Relaxed structures: In0.625Ga0.375As/In0.4375Al0.3125Ga0.25As0.3125P0.6875 on InP(001)

Each layer is strained to the substrate's lattice, and an alloy is one quasirandom cell.

Bulk In0.4375Al0.3125Ga0.25As0.3125P0.6875, strained in its (001) plane (5 Al, 5 As, 4 Ga, 7 In and 11 P atoms), relaxed in r2SCAN+rVV10:
32
Lattice="8.3226 0 0 0 8.3226 0 0 0 10.9985" pbc="T T T"
In 4.281 4.188 0.677
In 8.218 4.188 0.678
In 4.211 8.302 0.71
Ga 8.267 8.288 0.71
P 1.967 8.303 1.969
As 2.089 4.173 2.083
P 6.353 8.322 2.174
P 6.25 4.165 2.294
In 2.041 1.995 3.508
Al 6.278 2.055 3.491
In 2.046 6.323 3.539
Ga 6.281 6.272 3.518
P 4.278 1.959 4.795
P 4.271 6.355 4.83
P 8.2 2.073 4.916
P 8.216 6.248 4.947
Al 4.265 0.007 6.159
Al 8.229 0.008 6.176
In 4.179 4.147 6.165
Al 8.311 4.149 6.174
As 2.085 0.08 7.388
P 1.971 4.081 7.503
P 6.245 8.312 7.527
As 6.352 4.178 7.644
Ga 6.268 1.999 8.85
Al 2.042 2.088 8.827
In 2.045 6.244 8.91
Ga 6.269 6.333 8.919
As 4.166 2.075 10.13
As 8.303 1.965 10.243
P 4.274 6.255 10.207
P 8.202 6.358 10.315

A superlattice of the two layers (6 Al, 30 As, 13 Ga, 29 In and 18 P atoms), relaxed in r2SCAN:
96
Lattice="8.3226 0 0 0 8.3226 0 0 0 34.404" pbc="T T T"
Ga 4.209 4.158 0.666
In 4.21 0.006 0.767
In 8.28 0.004 0.78
In 8.299 4.155 0.752
As 2.219 4.162 2.127
As 6.12 4.156 2.187
As 2.086 0 2.282
As 6.241 0.003 2.365
In 2.132 2.128 3.791
In 6.199 2.136 3.817
In 2.131 6.195 3.79
In 6.199 6.185 3.809
As 8.32 2.195 5.311
As 8.318 6.128 5.307
As 4.171 2.083 5.436
As 4.173 6.24 5.432
Ga 4.183 4.162 6.765
Ga 8.286 4.162 6.751
Ga 4.195 8.322 6.778
In 8.283 8.322 6.754
As 2.073 4.163 8.02
As 2.183 8.322 8.134
As 6.232 4.162 8.18
As 6.132 0 8.296
In 2.118 2.124 9.617
Ga 6.196 2.123 9.615
In 2.118 6.199 9.62
Ga 6.196 6.2 9.617
As 8.222 2.088 10.985
As 8.222 6.235 10.988
As 4.255 2.204 11.129
As 4.255 6.119 11.132
In 8.289 0.001 12.534
In 4.186 0.001 12.551
Ga 4.211 4.16 12.622
In 8.296 4.16 12.557
As 2.161 4.159 14.019
As 2.071 0.003 14.068
As 6.245 0.002 14.109
As 6.18 4.16 14.082
In 2.073 2.087 15.639
In 6.252 2.076 15.643
In 2.075 6.236 15.631
In 6.25 6.247 15.638
As 8.31 1.995 17.232
As 4.174 2.078 17.179
As 4.172 6.245 17.174
As 8.312 6.325 17.223
In 4.25 4.165 18.715
In 8.253 4.164 18.699
In 4.207 8.319 18.731
Ga 8.284 8.316 18.676
P 1.961 0 19.969
As 2.086 4.161 20.134
P 6.37 8.318 20.147
P 6.258 4.168 20.277
In 2.037 1.984 21.53
Al 6.285 2.054 21.464
In 2.042 6.338 21.527
Ga 6.289 6.272 21.495
P 4.291 1.955 22.769
P 4.276 6.359 22.796
P 8.189 2.071 22.9
P 8.215 6.249 22.922
Al 4.27 0.005 24.119
Al 8.226 0.006 24.137
In 4.184 4.148 24.125
Al 8.31 4.15 24.135
As 2.085 0.08 25.327
P 1.969 4.081 25.452
P 6.247 8.309 25.471
As 6.357 4.18 25.598
Ga 6.272 1.992 26.781
Al 2.035 2.083 26.759
In 2.038 6.249 26.846
Ga 6.271 6.341 26.855
As 4.164 2.069 28.034
P 4.273 6.259 28.117
As 8.302 1.948 28.174
P 8.198 6.374 28.252
In 4.289 4.183 29.556
In 8.205 4.184 29.564
In 4.202 8.304 29.607
Ga 8.262 8.289 29.671
As 2.088 4.175 30.918
P 1.993 8.303 30.904
P 6.305 0.002 31.105
P 6.245 4.156 31.171
In 2.082 2.041 32.379
Al 6.247 2.075 32.399
Ga 6.245 6.245 32.402
In 2.083 6.277 32.416
P 4.265 2.145 33.745
P 8.224 2.068 33.71
P 8.217 6.252 33.729
P 4.27 6.178 33.763
